Relaxed point defects in Nb7TiN12 (Pm)

Each is one defect in a periodic cell, named by the atoms that it adds and removes. Nearby atoms may have rearranged, and its site needn't be the most stable one. Unless it was free, the lattice is the bulk crystal's, which may come from another functional.

One N vacancy (N47Nb28Ti4), relaxed in r2SCAN:
79
Lattice="-0.0388 5.977 -8.0955 0.0388 5.977 8.0955 8.1913 -5.977 -0.0178" pbc="T T T"
Nb 3.866 2.964 -6.615
N 5.93 -0.005 -5.709
N 5.93 2.993 -5.709
Nb 8.066 0.014 -5.518
N 3.695 1.494 -5.083
N 3.673 4.458 -5.102
N 0.985 4.463 -4.473
Nb 5.656 1.494 -4.177
Nb 5.628 4.479 -4.092
Ti 2.576 5.847 -4.137
N 1.156 7.471 -4.078
Ti 2.511 2.96 -4.029
N 7.169 -0.02 -3.651
N 7.169 3.008 -3.651
N 4.454 0.001 -3.046
N 4.454 2.987 -3.046
N 4.397 6.037 -3.024
Nb 0.19 4.462 -2.567
N 2.246 4.509 -2.471
N 2.219 1.494 -2.418
Nb 8.161 1.494 -2.414
N 6.362 -1.492 -1.615
Nb 4.211 1.494 -1.567
N 6.324 1.494 -1.609
N 6.362 4.481 -1.615
Nb 4.248 -1.498 -1.536
Nb 4.248 4.486 -1.536
Nb 4.354 7.471 -1.476
N 0.417 6.006 -1.063
N 0.417 8.936 -1.063
N 0.367 2.996 -1.036
N 3.083 6.035 -0.497
N 3.083 8.908 -0.497
N 3.086 -0.007 -0.422
N 3.086 2.996 -0.422
Nb 6.624 -2.979 0.016
Nb 6.584 -0.011 -0.018
Nb 1.566 1.494 -0.013
Nb 6.584 3 -0.018
Nb 1.597 4.492 0.032
Nb 6.624 5.968 0.016
Nb 1.597 10.451 0.032
Nb 1.628 7.471 0.176
N 5.069 -1.492 0.374
N 5.052 1.494 0.361
N 5.069 4.48 0.374
N 5.122 7.471 0.426
N 7.863 -4.483 1.021
N 7.838 -1.497 1.018
N 7.785 1.494 1.014
N 7.838 4.486 1.018
Nb 3.913 -0.015 1.481
Nb 3.913 3.003 1.481
Nb 3.904 6.002 1.481
N 1.835 0.022 1.629
N 1.835 2.966 1.629
N 1.807 5.979 1.61
N 1.807 8.963 1.61
N 5.931 -0.019 2.393
N 5.931 3.007 2.393
Nb 8.056 0.02 2.546
Nb 8.056 2.969 2.546
Nb 8.105 -3.003 2.578
N 3.729 1.494 2.975
N 3.712 4.507 2.994
N 1.024 4.503 3.622
N 1.031 7.471 3.636
Nb 5.68 1.494 3.945
Ti 2.615 3.118 3.959
Nb 5.667 4.486 4.003
Ti 2.549 6.006 4.066
N 7.205 -0.004 4.442
N 7.205 2.993 4.442
N 4.436 2.929 5.071
Nb 0.229 4.503 5.529
Nb 0.207 7.471 5.532
N 2.285 4.457 5.625
N 6.428 1.494 6.519
N 0.406 5.97 7.059
